Relaxed structures from a DFT study of these cases:
- an O vacancy with added F near the interface of SiO2 on the polar faces of 4H-SiC
- an O vacancy near the interface of SiO2 on the polar faces of 4H-SiC

They can include metastable forms and reference structures, such as a clean host or a free molecule. Learned potentials proposed many of the starting structures, and made any amorphous part.

A periodic cell (C91FH8O62Si120, net moment 1 μB), relaxed in HSE06:
282
Lattice="11.0972 0 0 -0.4268 11.089 0 -0.8096 0.6209 25.9901" pbc="T T T"
C 4.059 4.631 0.51
C 3.168 7.622 0.635
C 7.965 1.044 0.737
C 4.934 1.631 0.653
C 0.969 5.297 0.728
C 6.155 6.86 0.708
C 8.274 9.027 0.71
C 10.851 0.109 0.775
C 1.887 2.378 0.768
C 10.015 3.049 0.798
C 7.032 3.887 0.784
C 9.183 6.064 0.814
C 0.183 8.286 0.812
C 5.306 9.814 0.788
C 2.318 10.557 0.768
Si 3.627 2.894 1.241
Si 2.751 5.848 1.178
Si 5.736 5.126 1.299
Si 4.876 8.083 1.339
Si 7.035 10.323 1.278
Si 1.46 0.658 1.389
Si 6.598 2.172 1.357
Si 0.608 3.576 1.393
Si 8.737 4.316 1.399
Si -0.226 6.581 1.444
Si 7.853 7.317 1.357
Si 1.895 8.815 1.352
Si 9.982 9.495 1.385
Si 4.035 11.04 1.368
Si 9.634 1.361 1.506
C 2.752 5.838 3.125
C 6.596 2.147 3.239
C 3.622 2.894 3.164
C 5.729 5.107 3.196
C 7.877 7.315 3.236
C 4.879 8.068 3.219
C 1.907 8.801 3.236
C 7.036 10.308 3.193
C 4.037 11.032 3.244
C 1.471 0.663 3.265
C 9.604 1.383 3.337
C 0.621 3.605 3.266
C 8.737 4.352 3.267
C -0.22 6.567 3.293
C 10.001 9.516 3.263
Si 5.312 3.383 3.844
Si 2.343 4.122 3.822
Si 4.449 6.336 3.823
Si 6.593 8.567 3.836
Si 6.173 0.424 3.863
Si 3.187 1.174 3.858
Si 0.213 1.891 3.923
Si 8.3 2.628 3.892
Si 10.447 4.839 3.894
Si 7.439 5.59 3.855
Si 1.499 7.067 3.853
Si 9.583 7.799 3.89
Si 3.609 9.303 3.867
Si 0.621 10.021 3.883
Si 8.728 10.745 3.901
C 5.316 3.375 5.74
C 2.346 4.121 5.729
C 7.444 5.59 5.743
C 4.456 6.337 5.723
C 1.497 7.068 5.745
C 6.593 8.56 5.732
C 6.173 0.411 5.751
C 3.188 1.168 5.757
C 0.206 1.892 5.793
C 8.3 2.626 5.769
C 10.446 4.844 5.769
C 9.588 7.802 5.769
C 3.611 9.299 5.757
C 0.626 10.024 5.773
C 8.728 10.748 5.777
Si 1.486 0.663 6.401
Si 9.584 1.39 6.381
Si 6.589 2.132 6.375
Si 3.615 2.889 6.381
Si 0.644 3.624 6.378
Si 8.731 4.355 6.37
Si 5.732 5.106 6.357
Si 2.766 5.839 6.38
Si -0.212 6.573 6.369
Si 7.867 7.321 6.359
Si 4.888 8.06 6.366
Si 1.912 8.793 6.387
Si 10.015 9.526 6.396
Si 7.019 10.271 6.393
Si 4.041 11.021 6.388
C 9.585 1.386 8.248
C 8.736 4.352 8.245
C 5.73 5.107 8.237
C -0.206 6.578 8.243
C 7.866 7.326 8.231
C 1.485 0.666 8.287
C 6.585 2.121 8.254
C 3.616 2.884 8.274
C 0.65 3.624 8.254
C 2.764 5.837 8.275
C 4.891 8.056 8.256
C 1.913 8.792 8.275
C 10.019 9.531 8.276
C 7.02 10.273 8.281
C 4.04 11.016 8.281
Si 10.045 3.101 8.843
Si 6.996 3.854 8.832
Si 9.168 6.109 8.821
Si 7.883 0.914 8.906
Si 4.883 1.651 8.93
Si 1.915 2.397 8.919
Si 4.039 4.603 8.912
Si 1.058 5.342 8.907
Si 6.169 6.825 8.884
Si 3.195 7.561 8.911
Si 0.205 8.297 8.898
Si 8.305 9.038 8.895
Si 5.313 9.775 8.913
Si 2.338 10.518 8.914
Si -0.657 11.261 8.903
C 10.059 3.088 10.703
C 6.989 3.839 10.677
C 9.169 6.113 10.668
C 7.897 0.917 10.806
C 4.871 1.658 10.846
C 1.911 2.405 10.824
C 4.044 4.606 10.819
C 1.058 5.337 10.815
C 6.172 6.82 10.781
C 3.199 7.561 10.816
C 0.203 8.29 10.787
C 8.308 9.034 10.78
C 5.314 9.763 10.809
C 2.339 10.52 10.796
C -0.658 11.268 10.794
Si 8.734 4.345 11.085
Si 1.484 0.667 11.401
Si 9.595 1.419 11.441
Si 6.604 2.135 11.439
Si 0.608 3.616 11.449
Si 5.781 5.081 11.384
Si 2.771 5.838 11.447
Si -0.252 6.557 11.39
Si 7.89 7.294 11.379
Si 1.908 8.798 11.412
Si 10.019 9.536 11.387
Si 7.021 10.278 11.414
Si 3.604 2.898 11.489
Si 4.907 8.05 11.456
Si 4.054 11 11.473
C 8.751 4.334 12.81
C 1.482 0.672 13.262
C 5.825 5.075 13.27
C -0.279 6.527 13.292
C 7.909 7.257 13.279
C 1.885 8.785 13.289
C 10.029 9.551 13.26
C 7.072 10.226 13.305
C 9.588 1.445 13.422
C 6.646 2.211 13.386
C 0.57 3.619 13.402
C 2.79 5.851 13.352
C 4.924 8.046 13.405
C 3.987 10.954 13.419
Si 6.184 0.417 13.486
C 3.59 2.913 13.456
Si 10.205 4.79 13.836
Si 7.649 5.427 13.786
Si 9.602 7.809 13.841
Si 8.375 2.883 13.871
Si 4.56 6.288 13.919
Si 1.426 7.063 13.886
Si 0.629 10.039 13.877
Si 8.746 10.766 13.924
Si 3.161 1.144 13.965
Si 0.228 1.867 13.983
Si 5.353 3.412 13.962
Si 2.251 4.189 14.033
Si 6.672 8.506 13.954
Si 3.554 9.198 14.036
C 8.74 4.406 15.129
H 1.269 7.133 15.334
O 9.535 7.944 15.473
O 0.681 10.21 15.524
O 2.953 1.04 15.6
O 0.422 1.65 15.648
O 5.496 3.609 15.599
O 4.784 6.142 15.554
O 6.982 8.563 15.59
O 8.728 10.515 15.558
F 5.926 0.505 15.748
O 1.989 4.482 15.651
O 3.33 8.925 15.659
Si 8.481 9.001 16.116
Si 1.528 0.542 16.213
H 8.728 4.452 16.214
Si 5.164 4.894 16.523
H 10.382 1.774 17.061
Si 2.383 5.128 17.089
O 2.436 6.743 17.098
Si 3.062 8.24 17.115
Si 6.183 0.788 17.298
O 7.427 1.788 17.348
O 3.857 4.555 17.412
O 6.241 5.248 17.671
O 8.726 8.95 17.689
O 4.852 1.495 17.849
O 4.514 8.195 17.816
O 1.216 11.49 17.816
O 10.003 1.572 17.927
O 6.043 10.415 17.901
O 2.066 9.093 18.066
O 1.477 4.591 18.317
Si 8.607 2.178 18.397
O 8.693 3.795 18.538
O 8.922 6.492 18.722
Si 5.549 9.066 18.672
Si 8.371 8.002 18.94
Si 1.463 10.319 18.935
O 6.76 8.082 19.064
Si 4.489 2.254 19.242
O 2.925 2.607 19.322
Si 5.833 5.064 19.267
O 5.406 3.528 19.505
Si 8.658 5.095 19.507
Si 1.828 3.734 19.658
H 4.798 5.993 19.709
O 0.053 10.024 19.654
O 8.169 1.46 19.779
O 4.842 9.578 20.012
O 7.181 5.253 20.143
O 0.467 3.043 20.19
O 2.49 10.657 20.165
O 9.029 8.616 20.265
O 4.905 1.189 20.37
O 9.736 4.882 20.682
Si 4.024 10.77 20.709
Si 10.081 9.701 20.82
O 2.396 4.676 20.874
Si 8.659 1.169 21.288
Si -0.557 3.625 21.314
O 9.248 10.996 21.315
O 9.502 2.48 21.746
O 1.039 6.709 21.771
O -0.251 9.023 22.074
O 7.33 0.922 22.196
Si 1.634 5.258 22.187
O 4.501 10.66 22.252
O 0.389 4.232 22.5
Si 0.183 7.646 22.774
Si 5.614 11.523 23.076
O 9.962 6.801 23.227
O 2.526 5.501 23.512
O 5.221 1.575 23.84
O 8.835 4.459 24.122
O 1.138 7.929 24.053
O 4.106 3.7 24.233
O 9.758 2.029 24.335
O 5.07 5.993 24.319
O 3.929 8.181 24.282
O 6.669 8.251 24.295
O 2.381 10.117 24.348
O 6.168 10.658 24.308
O -0.001 11.247 24.349
O 2.626 1.58 24.378
O 8.71 10.376 24.353
Si 9.587 5.877 24.492
Si 3.674 5.175 24.615
Si 4.076 2.205 24.761
Si 5.313 7.514 24.833
Si 2.437 8.564 24.779
Si 7.314 9.673 24.849
Si 1.498 11.321 24.919
Si 9.632 11.626 24.906
Si 8.799 3.12 25.067
O -0.1 5.672 25.307
O 7.449 2.142 25.352
O 8.544 6.757 25.372
H 0.996 3.006 25.664
H 6.254 4.495 25.68
H -0.646 8.862 25.708
H 4.465 10.445 25.686

A periodic cell (C91FH8O62Si120, charge -1), relaxed in HSE06:
282
Lattice="11.0972 0 0 -0.4268 11.089 0 -0.8096 0.6209 25.9901" pbc="T T T"
C 4.049 4.632 0.503
C 3.155 7.628 0.629
C 7.955 1.05 0.745
C 4.931 1.631 0.654
C 0.96 5.301 0.733
C 6.142 6.864 0.709
C 8.259 9.04 0.701
C 10.842 0.12 0.775
C 1.879 2.384 0.773
C 10.005 3.054 0.801
C 7.024 3.894 0.788
C 9.177 6.074 0.809
C 0.173 8.295 0.813
C 5.298 9.82 0.787
C 2.309 10.565 0.771
Si 3.622 2.897 1.242
Si 2.743 5.853 1.179
Si 5.725 5.131 1.301
Si 4.865 8.089 1.338
Si 7.025 10.331 1.286
Si 1.451 0.666 1.395
Si 6.589 2.179 1.365
Si 0.599 3.581 1.4
Si 8.729 4.325 1.4
Si -0.234 6.589 1.446
Si 7.843 7.327 1.351
Si 1.886 8.823 1.354
Si 9.97 9.506 1.384
Si 4.028 11.046 1.373
Si 9.625 1.369 1.512
C 2.746 5.848 3.128
C 6.589 2.157 3.247
C 3.617 2.902 3.168
C 5.721 5.117 3.2
C 7.869 7.326 3.234
C 4.871 8.079 3.22
C 1.9 8.811 3.239
C 7.028 10.319 3.2
C 4.03 11.041 3.249
C 1.463 0.673 3.271
C 9.596 1.394 3.343
C 0.614 3.614 3.273
C 8.73 4.364 3.269
C -0.227 6.578 3.296
C 9.992 9.528 3.263
Si 2.338 4.131 3.83
Si 4.443 6.348 3.832
Si 6.586 8.578 3.843
Si 6.165 0.435 3.874
Si 3.181 1.184 3.868
Si 0.205 1.9 3.934
Si 8.293 2.64 3.901
Si 5.305 3.393 3.854
Si 10.44 4.85 3.901
Si 7.432 5.602 3.861
Si 1.493 7.078 3.859
Si 9.575 7.811 3.895
Si 3.602 9.313 3.876
Si 0.612 10.031 3.89
Si 8.72 10.756 3.911
C 5.311 3.389 5.749
C 2.343 4.133 5.736
C 7.439 5.606 5.748
C 4.452 6.353 5.731
C 1.493 7.082 5.749
C 6.587 8.576 5.739
C 6.167 0.425 5.761
C 3.183 1.181 5.766
C 0.198 1.903 5.802
C 8.294 2.64 5.776
C 10.441 4.857 5.774
C 9.582 7.816 5.772
C 3.606 9.313 5.765
C 0.618 10.037 5.78
C 8.72 10.762 5.786
Si 1.481 0.675 6.415
Si 9.575 1.403 6.398
Si 6.584 2.146 6.391
Si 3.612 2.901 6.398
Si 0.639 3.637 6.388
Si 8.725 4.37 6.381
Si 5.728 5.121 6.37
Si 2.762 5.853 6.39
Si -0.217 6.588 6.377
Si 7.862 7.339 6.371
Si 4.883 8.078 6.384
Si 1.907 8.808 6.4
Si 10.007 9.54 6.411
Si 7.011 10.287 6.412
Si 4.036 11.035 6.406
C 5.729 5.124 8.246
C -0.21 6.596 8.245
C 7.862 7.349 8.24
C 1.482 0.681 8.298
C 9.574 1.402 8.264
C 6.583 2.137 8.267
C 3.616 2.897 8.289
C 0.646 3.639 8.258
C 8.73 4.369 8.252
C 2.762 5.855 8.279
C 4.888 8.079 8.273
C 1.91 8.812 8.283
C 10.01 9.548 8.289
C 7.012 10.293 8.298
C 4.038 11.034 8.297
Si 9.163 6.129 8.829
Si 7.872 0.929 8.94
Si 1.913 2.413 8.933
Si 10.041 3.117 8.856
Si 6.992 3.868 8.85
Si 4.036 4.622 8.926
Si 1.056 5.358 8.913
Si 6.166 6.845 8.9
Si 3.19 7.58 8.929
Si 0.203 8.316 8.911
Si 8.293 9.062 8.923
Si 2.338 10.536 8.937
Si -0.663 11.28 8.919
Si 4.887 1.666 8.96
Si 5.309 9.799 8.951
C 10.055 3.106 10.71
C 6.986 3.856 10.696
C 9.166 6.136 10.667
C 7.878 0.934 10.849
C 1.913 2.425 10.829
C 4.043 4.625 10.824
C 1.057 5.353 10.808
C 6.171 6.845 10.786
C 3.196 7.582 10.822
C 0.203 8.314 10.789
C 8.29 9.067 10.814
C 2.34 10.544 10.819
C -0.665 11.292 10.8
C 4.889 1.67 10.877
C 5.309 9.802 10.853
Si 8.735 4.369 11.096
Si 1.478 0.69 11.416
Si 5.778 5.109 11.397
Si -0.248 6.577 11.388
Si 7.887 7.315 11.398
Si 10.018 9.558 11.398
Si 9.589 1.439 11.469
Si 6.609 2.171 11.496
Si 3.607 2.917 11.508
Si 0.607 3.636 11.456
Si 2.765 5.86 11.456
Si 4.901 8.069 11.49
Si 1.911 8.818 11.453
Si 7.01 10.3 11.499
Si 4.033 11.028 11.532
C 8.746 4.351 12.815
C 1.474 0.697 13.265
C 5.826 5.097 13.273
C 2.783 5.868 13.349
C -0.265 6.542 13.264
C 7.92 7.284 13.282
C 1.915 8.821 13.31
C 10.027 9.575 13.253
C 9.586 1.467 13.439
C 6.632 2.192 13.43
C 0.567 3.639 13.398
C 4.934 8.039 13.396
C 7.016 10.301 13.398
C 4.021 11.042 13.429
C 3.585 2.944 13.46
Si 10.206 4.817 13.829
Si 7.651 5.458 13.789
Si 9.627 7.821 13.818
Si 8.362 2.904 13.887
Si 4.548 6.311 13.91
Si 1.438 7.101 13.901
Si 0.641 10.048 13.876
Si 8.739 10.78 13.938
Si 3.159 1.166 13.956
Si 0.227 1.888 13.991
Si 5.358 3.434 13.961
Si 2.25 4.209 14.027
Si 6.669 8.529 14.004
Si 6.158 0.452 14.193
Si 3.666 9.249 14.206
C 8.743 4.439 15.127
H 1.197 7.02 15.334
F 4.951 9.722 15.301
O 9.658 7.944 15.448
O 4.733 6.162 15.546
O 0.632 10.24 15.518
O 2.943 1.034 15.59
O 5.513 3.652 15.591
O 1.996 4.443 15.648
O 7.125 8.461 15.609
O 2.939 8.674 15.63
O 8.777 10.505 15.567
O 0.43 1.684 15.655
Si 8.594 8.978 16.11
Si 1.518 0.549 16.209
H 8.732 4.489 16.211
Si 5.154 4.932 16.51
Si 6.218 0.757 16.761
H 10.405 1.757 17.048
O 7.491 1.722 17.131
Si 2.362 5.049 17.106
Si 2.938 8.148 17.141
O 2.331 6.647 17.221
O 3.867 4.543 17.407
O 4.933 1.484 17.526
O 6.241 5.328 17.632
O 6.013 10.415 17.575
O 4.447 8.184 17.718
O 8.89 8.935 17.674
O 1.225 11.464 17.809
O 10.019 1.557 17.911
O 1.979 9.012 18.123
Si 8.565 2.116 18.271
O 1.47 4.433 18.304
O 8.636 3.744 18.417
Si 5.564 9.103 18.422
O 8.929 6.45 18.653
O 6.783 8.112 18.835
Si 8.391 7.971 18.861
Si 1.449 10.295 18.934
Si 4.614 2.174 18.96
O 3.055 2.551 19.216
Si 5.883 5.006 19.214
O 5.539 3.437 19.292
Si 8.686 5.028 19.402
Si 1.913 3.599 19.627
O 8.142 1.426 19.683
O 0.042 10.047 19.681
H 4.826 5.858 19.752
O 4.934 9.586 19.826
O 5.024 1.118 20.1
O 7.231 5.199 20.098
O 2.531 10.634 20.116
O 0.583 2.872 20.203
O 9.013 8.544 20.23
O 9.827 4.768 20.513
Si 4.102 10.751 20.537
O 2.426 4.589 20.846
Si 10.041 9.654 20.791
Si 8.629 1.141 21.191
Si -0.505 3.526 21.221
O 9.166 10.928 21.275
O 9.518 2.419 21.665
O 1.06 6.659 21.748
O -0.279 8.972 22.047
O 7.315 0.962 22.143
Si 1.642 5.191 22.137
O 4.535 10.68 22.103
O 0.383 4.18 22.434
Si 0.197 7.606 22.737
Si 5.605 11.515 22.996
O 9.981 6.76 23.211
O 2.517 5.423 23.487
O 5.184 1.521 23.808
O 1.155 7.913 24.016
O 8.815 4.463 24.132
O 6.16 10.639 24.226
O 9.738 2.037 24.328
O 4.167 3.694 24.253
O 5.047 6.006 24.31
O 3.927 8.206 24.282
O 6.667 8.242 24.308
O 2.363 10.127 24.346
O 2.613 1.6 24.39
O 8.702 10.384 24.357
O -0.011 11.262 24.351
Si 9.59 5.87 24.49
Si 3.668 5.158 24.601
Si 4.084 2.192 24.755
Si 5.3 7.52 24.833
Si 2.427 8.571 24.767
Si 7.298 9.683 24.831
Si 1.487 11.335 24.92
Si 9.619 11.638 24.902
Si 8.782 3.123 25.069
O -0.101 5.665 25.312
O 7.429 2.147 25.357
O 8.561 6.77 25.369
H 0.986 3.014 25.67
H 6.242 4.5 25.685
H -0.655 8.87 25.709
H 4.462 10.457 25.684
